Relaxed structures: P63/mmc AgAlO2(10-10) on I-42d CuInS2(101)

2 cells of AgAlO2(10-10) on 2 of CuInS2(101), with [1-210] along [010]; the film is strained by +1.4% and −4.2% in the plane and +1.2% along its normal. The learned potential PET-MAD placed the film on the substrate, for up to three pairs of terminations. DFT then relaxed up to 6 Å on each side of the interface, with the rest of the substrate held and the rest of the film rigid, and the same atoms of each slab alone.

The interface (32 Ag, 32 Al, 20 Cu, 20 In, 64 O and 40 S atoms), relaxed in r2SCAN+rVV10:
208
Lattice="5.4971 0 0 0 12.3887 0 0 0 60.48" pbc="T T F"
S 1.465 2.058 7.902
S 4.213 8.253 7.902
Cu 5.491 0.662 8.538
Cu 2.743 6.857 8.538
Cu 0.31 3.42 9.19
Cu 3.058 9.614 9.19
S 1.242 5.568 9.369
S 3.99 11.762 9.369
In 2.645 1.441 9.95
In 5.393 7.635 9.95
S 4.224 3.237 10.733
S 1.476 9.432 10.733
In 2.75 5.154 11.318
In 0.001 11.348 11.318
S 1.394 0.859 12.057
S 4.143 7.053 12.057
Cu 0.013 2.629 12.54
Cu 2.761 8.823 12.54
S 1.215 4.486 13.151
S 3.963 10.68 13.151
Cu 2.748 0.145 13.767
Cu 0 6.339 13.767
S 4.123 1.927 14.24
S 1.374 8.122 14.24
In 2.748 3.852 14.999
In 0 10.046 14.999
S 4.282 5.705 15.615
S 1.534 11.899 15.615
In 0 1.364 16.23
In 2.748 7.559 16.23
S 1.374 3.289 16.989
S 4.123 9.483 16.989
Cu 0 5.071 17.462
Cu 2.748 11.266 17.462
S 3.963 0.73 18.078
S 1.215 6.925 18.078
Cu 2.748 2.584 18.694
Cu 0 8.778 18.694
S 4.123 4.367 19.166
S 1.374 10.561 19.166
In 0 0.097 19.925
In 2.748 6.291 19.925
S 1.534 1.95 20.541
S 4.282 8.144 20.541
In 0 3.803 21.157
In 2.748 9.998 21.157
S 1.374 5.728 21.916
S 4.123 11.922 21.916
Cu 2.748 1.316 22.388
Cu 0 7.51 22.388
S 3.963 3.17 23.004
S 1.215 9.364 23.004
Cu 2.748 5.023 23.62
Cu 0 11.217 23.62
S 1.374 0.611 24.093
S 4.123 6.806 24.093
In 0 2.536 24.851
In 2.748 8.73 24.851
S 1.534 4.389 25.467
S 4.282 10.584 25.467
In 2.748 0.048 26.083
In 0 6.243 26.083
S 1.343 8.197 26.828
S 4.154 1.926 26.875
Cu 2.695 3.666 27.32
Cu 5.423 9.949 27.396
S 3.915 5.585 27.781
S 1.243 11.748 28
Cu 2.797 7.485 28.452
Cu 5.374 1.093 28.68
S 1.361 2.849 29.034
S 4.078 9.257 29.157
In 0.224 4.992 29.398
In 2.647 11.153 29.993
S 1.56 6.82 30.26
S 4.268 0.545 30.639
In 2.979 2.586 30.932
S 3.864 4.829 30.967
In 0.051 8.544 31.044
S 1.271 10.514 31.979
O 2.492 2.795 33.028
Ag 5.266 5.226 33.015
Ag 2.469 5.306 33.007
O 5.214 7.669 33.015
O 5.253 2.963 33.215
O 2.472 7.454 33.254
Al 1.107 2.194 34.072
Al 3.892 2.199 34.083
Al 3.838 8.205 34.11
Al 1.127 8.273 34.083
Ag 2.489 11.404 34.663
Ag 5.241 11.378 34.672
O 2.499 1.135 34.815
O 5.245 1.1 34.817
O 2.502 9.289 34.887
O 5.225 9.266 34.87
Ag 1.117 5.198 35.597
Ag 3.866 5.184 35.62
O 1.131 3.075 35.71
O 3.862 3.075 35.714
O 1.1 7.314 35.703
O 3.875 7.289 35.72
Al 2.494 2.068 36.54
Al 5.245 2.069 36.538
Al 2.487 8.293 36.552
Al 5.238 8.293 36.556
O 1.12 1.105 37.347
O 3.869 1.106 37.348
Ag 1.118 11.37 37.28
Ag 3.865 11.368 37.272
O 3.864 9.245 37.374
O 1.115 9.25 37.374
O 2.494 3.05 38.196
O 5.242 3.05 38.192
Ag 2.49 5.172 38.179
Ag 5.242 5.173 38.18
O 2.489 7.293 38.194
O 5.24 7.293 38.201
Al 1.118 2.075 39.031
Al 3.867 2.075 39.031
Al 1.117 8.27 39.034
Al 3.866 8.27 39.034
O 2.491 1.101 39.868
O 5.24 1.101 39.868
O 2.492 9.243 39.87
O 5.241 9.243 39.87
Ag 2.492 11.367 39.859
Ag 5.241 11.367 39.859
O 1.119 3.047 40.709
O 3.868 3.047 40.709
Ag 1.118 5.172 40.72
Ag 3.867 5.172 40.72
O 1.116 7.297 40.713
O 3.864 7.297 40.713
Al 2.493 2.075 41.546
Al 5.241 2.075 41.546
Al 2.491 8.27 41.549
Al 5.24 8.27 41.549
O 1.117 1.101 42.383
O 3.865 1.101 42.383
O 1.118 9.243 42.384
O 3.867 9.243 42.384
Ag 1.118 11.367 42.373
Ag 3.866 11.367 42.373
O 2.493 3.047 43.223
O 5.242 3.047 43.223
Ag 2.492 5.172 43.234
Ag 5.241 5.172 43.234
O 2.49 7.297 43.227
O 5.239 7.297 43.227
Al 1.118 2.075 44.06
Al 3.867 2.075 44.06
Al 1.117 8.27 44.063
Al 3.866 8.27 44.063
O 2.491 1.101 44.897
O 5.24 1.101 44.897
O 2.492 9.243 44.898
O 5.241 9.243 44.898
Ag 2.492 11.367 44.887
Ag 5.241 11.367 44.887
O 1.119 3.047 45.737
O 3.868 3.047 45.737
Ag 1.118 5.172 45.748
Ag 3.867 5.172 45.748
O 1.116 7.297 45.741
O 3.864 7.297 45.741
Al 2.493 2.075 46.574
Al 5.241 2.075 46.574
Al 2.491 8.27 46.577
Al 5.24 8.27 46.577
O 1.117 1.111 47.403
O 3.866 1.111 47.403
O 1.117 9.232 47.405
O 3.866 9.232 47.405
Ag 1.119 11.367 47.424
Ag 3.868 11.367 47.424
O 2.493 3.065 48.258
O 5.241 3.065 48.258
Ag 2.493 5.173 48.3
Ag 5.242 5.173 48.3
O 2.491 7.278 48.261
O 5.239 7.278 48.261
Al 1.118 2.094 49.071
Al 3.866 2.094 49.071
Al 1.117 8.25 49.074
Al 3.865 8.25 49.074
O 2.492 1.096 49.847
O 5.24 1.096 49.847
O 2.492 9.247 49.849
O 5.24 9.247 49.849
Ag 2.492 11.367 49.965
Ag 5.241 11.367 49.965
O 1.117 3.022 50.861
O 3.866 3.022 50.861
Ag 1.119 5.173 50.873
Ag 3.868 5.173 50.873
O 1.115 7.32 50.863
O 3.864 7.32 50.863
Al 2.492 1.863 51.542
Al 5.24 1.863 51.542
Al 2.491 8.48 51.544
Al 5.239 8.48 51.544
O 1.116 1.088 52.391
O 3.865 1.088 52.391
O 1.116 9.254 52.393
O 3.865 9.254 52.393
Ag 1.12 11.366 52.578
Ag 3.869 11.366 52.578

The strained slab of P63/mmc AgAlO2(10-10) alone (32 Ag, 32 Al and 64 O atoms), relaxed in r2SCAN+rVV10:
128
Lattice="5.4971 0 0 0 12.3887 0 0 0 33.6" pbc="T T F"
Ag 2.489 5.162 7.045
Ag 5.238 5.162 7.045
O 2.489 3.055 7.212
O 5.237 3.055 7.212
O 2.488 7.268 7.215
O 5.236 7.268 7.215
Al 1.115 2.28 8.062
Al 3.863 2.28 8.062
Al 1.113 8.043 8.065
Al 3.862 8.043 8.065
O 2.489 1.113 8.737
O 5.237 1.113 8.737
O 2.488 9.21 8.739
O 5.236 9.21 8.739
Ag 2.489 11.356 8.725
Ag 5.238 11.356 8.725
Ag 1.115 5.162 9.645
Ag 3.863 5.162 9.645
O 1.115 3.045 9.747
O 3.863 3.044 9.747
O 1.114 7.28 9.751
O 3.862 7.28 9.751
Al 2.489 2.045 10.527
Al 5.238 2.045 10.527
Al 2.488 8.28 10.53
Al 5.237 8.28 10.53
O 1.115 1.075 11.338
O 3.863 1.075 11.338
O 1.114 9.252 11.339
O 3.862 9.252 11.339
Ag 1.115 11.358 11.3
Ag 3.863 11.358 11.3
O 2.49 3.028 12.194
O 5.238 3.028 12.194
Ag 2.489 5.163 12.184
Ag 5.238 5.163 12.184
O 2.488 7.298 12.197
O 5.237 7.298 12.197
Al 1.115 2.066 13.027
Al 3.864 2.066 13.027
Al 1.114 8.261 13.03
Al 3.863 8.261 13.03
O 2.488 1.093 13.864
O 5.237 1.093 13.864
O 2.489 9.235 13.866
O 5.238 9.235 13.866
Ag 2.489 11.358 13.855
Ag 5.238 11.358 13.855
O 1.116 3.039 14.705
O 3.865 3.039 14.705
Ag 1.115 5.164 14.716
Ag 3.864 5.164 14.716
O 1.113 7.289 14.709
O 3.861 7.289 14.709
Al 2.49 2.066 15.541
Al 5.238 2.066 15.541
Al 2.488 8.261 15.545
Al 5.237 8.261 15.545
O 1.114 1.093 16.378
O 3.862 1.093 16.378
O 1.115 9.235 16.38
O 3.864 9.235 16.38
Ag 1.115 11.358 16.369
Ag 3.863 11.358 16.369
O 2.49 3.039 17.219
O 5.239 3.039 17.219
Ag 2.489 5.164 17.23
Ag 5.238 5.164 17.23
O 2.487 7.289 17.223
O 5.236 7.289 17.223
Al 1.115 2.066 18.056
Al 3.864 2.066 18.056
Al 1.114 8.261 18.059
Al 3.863 8.261 18.059
O 2.488 1.093 18.893
O 5.237 1.093 18.893
O 2.489 9.235 18.894
O 5.238 9.235 18.894
Ag 2.489 11.358 18.883
Ag 5.238 11.358 18.883
O 1.116 3.039 19.733
O 3.865 3.039 19.733
Ag 1.115 5.164 19.744
Ag 3.864 5.164 19.744
O 1.113 7.289 19.737
O 3.861 7.289 19.737
Al 2.49 2.066 20.57
Al 5.238 2.066 20.57
Al 2.488 8.261 20.573
Al 5.237 8.261 20.573
O 1.114 1.102 21.399
O 3.863 1.102 21.399
O 1.114 9.224 21.401
O 3.863 9.224 21.401
Ag 1.116 11.359 21.42
Ag 3.865 11.359 21.42
O 2.489 3.057 22.254
O 5.238 3.057 22.254
Ag 2.49 5.165 22.296
Ag 5.239 5.165 22.296
O 2.488 7.27 22.257
O 5.236 7.27 22.257
Al 1.115 2.086 23.067
Al 3.863 2.086 23.067
Al 1.114 8.242 23.07
Al 3.862 8.242 23.07
O 2.489 1.088 23.843
O 5.237 1.088 23.843
O 2.489 9.239 23.845
O 5.237 9.239 23.845
Ag 2.489 11.359 23.961
Ag 5.237 11.359 23.961
O 1.114 3.014 24.857
O 3.862 3.014 24.857
Ag 1.116 5.165 24.869
Ag 3.865 5.165 24.869
O 1.112 7.312 24.859
O 3.861 7.312 24.859
Al 2.489 1.854 25.538
Al 5.237 1.854 25.538
Al 2.488 8.472 25.54
Al 5.236 8.472 25.54
O 1.113 1.08 26.387
O 3.862 1.08 26.387
O 1.113 9.246 26.389
O 3.862 9.246 26.389
Ag 1.117 11.358 26.574
Ag 3.865 11.358 26.574

The interface (32 Ag, 32 Al, 20 Cu, 20 In, 64 O and 40 S atoms), relaxed in r2SCAN+rVV10:
208
Lattice="5.4971 0 0 0 12.3887 0 0 0 60.48" pbc="T T F"
S 1.353 5.666 7.757
S 4.101 11.86 7.757
In 3.139 1.217 9.042
S 4.359 3.288 8.958
In 0.39 7.411 9.042
S 1.611 9.483 8.958
In 2.766 5.019 9.623
In 0.017 11.214 9.623
S 1.266 0.827 10.54
S 4.014 7.021 10.54
Cu 5.394 2.672 10.898
Cu 2.646 8.867 10.898
S 1.237 4.461 11.542
S 3.985 10.655 11.542
Cu 2.767 0.115 12.144
Cu 0.018 6.309 12.144
S 4.109 1.922 12.653
S 1.361 8.117 12.653
In 2.748 3.852 13.401
In 0 10.046 13.401
S 4.282 5.705 14.017
S 1.534 11.899 14.017
In 0 1.364 14.633
In 2.748 7.559 14.633
S 1.374 3.289 15.392
S 4.123 9.483 15.392
Cu 0 5.071 15.865
Cu 2.748 11.266 15.865
S 3.963 0.73 16.48
S 1.215 6.925 16.48
Cu 2.748 2.584 17.096
Cu 0 8.778 17.096
S 4.123 4.367 17.569
S 1.374 10.561 17.569
In 0 0.097 18.328
In 2.748 6.291 18.328
S 1.534 1.95 18.944
S 4.282 8.144 18.944
In 0 3.803 19.559
In 2.748 9.998 19.559
S 1.374 5.728 20.318
S 4.123 11.922 20.318
Cu 2.748 1.316 20.791
Cu 0 7.51 20.791
S 3.963 3.17 21.407
S 1.215 9.364 21.407
Cu 2.748 5.023 22.022
Cu 0 11.217 22.022
S 1.374 0.611 22.495
S 4.123 6.806 22.495
In 0 2.536 23.254
In 2.748 8.73 23.254
S 1.534 4.389 23.87
S 4.282 10.584 23.87
In 2.748 0.048 24.486
In 0 6.243 24.486
S 4.123 1.972 25.244
S 1.374 8.167 25.244
Cu 2.748 3.755 25.717
Cu 0 9.95 25.717
S 3.963 5.609 26.333
S 1.215 11.803 26.333
Cu 2.77 7.47 26.918
Cu 0.005 1.287 26.97
S 4.097 9.277 27.37
S 1.433 3.024 27.496
In 5.452 4.886 28.171
In 2.792 11.216 28.174
S 1.453 6.805 28.67
S 4.258 0.716 28.85
In 0.072 8.771 29.312
In 2.602 2.434 29.659
Cu 3.037 6.23 30.057
S 1.31 10.787 30.144
S 4.135 4.335 30.21
Cu 0.331 0.46 30.42
S 4.049 7.95 30.992
Cu 2.639 9.616 31.366
S 1.349 1.913 31.745
Cu 0.201 3.784 31.742
Ag 0.004 7.399 33.06
O 0.016 5.132 33.248
Ag 2.723 7.354 33.229
O 2.75 5.23 33.352
O 0.013 9.615 33.388
O 2.74 9.587 33.38
Al 1.393 4.449 34.226
Al 4.12 4.479 34.231
Al 4.141 10.363 34.248
Al 1.362 10.38 34.256
Ag 2.745 1.238 34.805
Ag 0 1.254 34.845
O 2.755 11.495 34.909
O 5.496 11.518 34.95
O 0 3.379 34.973
O 2.762 3.367 34.957
Ag 1.364 7.452 35.76
Ag 4.125 7.456 35.781
O 1.374 5.331 35.864
O 4.135 5.343 35.866
O 1.378 9.573 35.915
O 4.123 9.568 35.911
Al 0.006 4.347 36.692
Al 2.754 4.351 36.69
Al 0.002 10.584 36.702
Al 2.751 10.578 36.7
Ag 1.379 1.281 37.435
Ag 4.123 1.282 37.43
O 1.381 3.394 37.511
O 4.126 3.397 37.51
O 1.379 11.556 37.499
O 4.123 11.555 37.498
O 0.005 5.351 38.342
O 2.753 5.352 38.34
Ag 0.003 7.481 38.333
Ag 2.749 7.481 38.332
O 0.003 9.611 38.36
O 2.751 9.609 38.361
Al 1.379 4.388 39.184
Al 4.127 4.388 39.184
Al 1.377 10.582 39.188
Al 4.126 10.582 39.188
Ag 0.004 1.291 40.012
Ag 2.753 1.291 40.012
O 0.003 3.414 40.021
O 2.751 3.414 40.021
O 0.004 11.556 40.023
O 2.753 11.556 40.023
O 1.379 5.36 40.862
O 4.128 5.36 40.862
Ag 1.378 7.485 40.873
Ag 4.127 7.485 40.873
O 1.376 9.61 40.866
O 4.125 9.61 40.866
Al 0.004 4.388 41.699
Al 2.753 4.388 41.699
Al 0.003 10.582 41.702
Al 2.752 10.582 41.702
Ag 1.378 1.291 42.526
Ag 4.127 1.291 42.526
O 1.377 3.414 42.536
O 4.126 3.414 42.536
O 1.378 11.556 42.537
O 4.127 11.556 42.537
O 0.005 5.36 43.376
O 2.754 5.36 43.376
Ag 0.004 7.485 43.387
Ag 2.753 7.485 43.387
O 0.002 9.61 43.38
O 2.751 9.61 43.38
Al 1.379 4.388 44.213
Al 4.127 4.388 44.213
Al 1.377 10.582 44.216
Al 4.126 10.582 44.216
Ag 0.004 1.291 45.041
Ag 2.753 1.291 45.041
O 0.003 3.414 45.05
O 2.751 3.414 45.05
O 0.004 11.556 45.051
O 2.753 11.556 45.051
O 1.379 5.36 45.891
O 4.128 5.36 45.891
Ag 1.378 7.485 45.902
Ag 4.127 7.485 45.902
O 1.376 9.61 45.895
O 4.125 9.61 45.895
Al 0.004 4.388 46.727
Al 2.753 4.388 46.727
Al 0.003 10.582 46.73
Al 2.752 10.582 46.73
Ag 1.38 1.291 47.577
Ag 4.128 1.291 47.577
O 1.378 3.423 47.556
O 4.126 3.423 47.556
O 1.378 11.546 47.558
O 4.126 11.546 47.558
O 0.004 5.378 48.412
O 2.753 5.378 48.412
O 0.003 9.591 48.414
O 2.751 9.591 48.414
Ag 0.005 7.486 48.453
Ag 2.753 7.486 48.453
Al 1.378 4.407 49.225
Al 4.127 4.407 49.225
Al 1.377 10.563 49.227
Al 4.126 10.563 49.227
O 0.004 3.409 50.001
O 2.752 3.409 50.001
O 0.003 11.56 50.002
O 2.752 11.56 50.002
Ag 0.004 1.291 50.118
Ag 2.752 1.291 50.118
O 1.377 5.335 51.014
O 4.126 5.335 51.014
Ag 1.379 7.486 51.026
Ag 4.128 7.486 51.026
O 1.376 9.633 51.016
O 4.124 9.633 51.016
Al 0.003 4.176 51.695
Al 2.752 4.176 51.695
Al 0.003 10.793 51.697
Al 2.751 10.793 51.697
O 1.377 3.401 52.544
O 4.125 3.401 52.544
O 1.377 11.567 52.547
O 4.125 11.567 52.547
Ag 1.38 1.29 52.732
Ag 4.129 1.29 52.732
